Relaxed structures: NiAl(110) on VC(110) (rock salt structure)

The metal film is strained to fit the substrate, and the learned potential PET-MAD placed it. DFT then relaxed the substrate's upper half and the film's two nearest planes, with the rest of the film rigid.

The substrate's slab alone (18 C and 18 V atoms), relaxed in r2SCAN+rVV10:
36
Lattice="2.9262 4.1383 0 -5.8524 4.1383 0 0 0 26.3656" pbc="T T F"
C -2.925 2.072 5.5
C 0.002 2.072 5.5
C -2.925 6.21 5.5
V 0.001 0.001 5.727
V -2.925 4.139 5.727
V 0.001 4.139 5.727
V -1.462 2.07 6.954
V 1.464 2.07 6.954
C -4.389 4.139 6.979
C -1.463 4.139 6.979
C 1.464 4.139 6.979
V -1.462 6.209 6.954
V 0 0 8.469
C -2.926 2.069 8.469
C 0 2.069 8.469
V -2.926 4.138 8.469
V 0 4.138 8.469
C -2.926 6.207 8.469
V -1.463 2.071 9.921
V 1.463 2.071 9.921
C -4.389 4.139 9.919
C -1.463 4.139 9.919
C 1.463 4.139 9.919
V -1.463 6.209 9.921
C 0 2.068 11.416
V -2.926 4.137 11.445
V 0 4.137 11.445
V 2.926 4.137 11.445
C -2.926 6.207 11.416
C 0 6.207 11.416
V -1.463 2.068 12.667
V 1.463 2.069 12.667
V -1.463 6.207 12.667
C -4.39 4.137 12.895
C -1.463 4.137 12.895
C 1.463 4.137 12.895

The strained film alone (12 Al and 12 Ni atoms), relaxed in r2SCAN+rVV10:
24
Lattice="2.9262 4.1383 0 -5.8524 4.1383 0 0 0 26.3656" pbc="T T F"
Al -0.468 2.67 15.094
Al -5.345 4.049 15.094
Al -1.444 5.429 15.094
Ni -2.907 3.36 15.251
Ni 0.995 4.739 15.251
Ni -3.882 6.119 15.251
Al -2.419 1.98 17.128
Al 1.483 3.36 17.128
Al -3.394 4.739 17.128
Ni 0.019 1.291 17.156
Ni -0.956 4.05 17.156
Ni -1.931 6.808 17.156
Al -0.468 2.671 19.111
Ni -2.906 3.36 19.111
Al -5.345 4.05 19.111
Ni 0.995 4.74 19.111
Al -1.443 5.43 19.111
Ni -3.882 6.119 19.111
Ni 0.02 1.291 21.131
Al -2.419 1.981 21.131
Al 1.483 3.36 21.131
Ni -0.955 4.05 21.131
Al -3.394 4.74 21.131
Ni -1.931 6.809 21.131
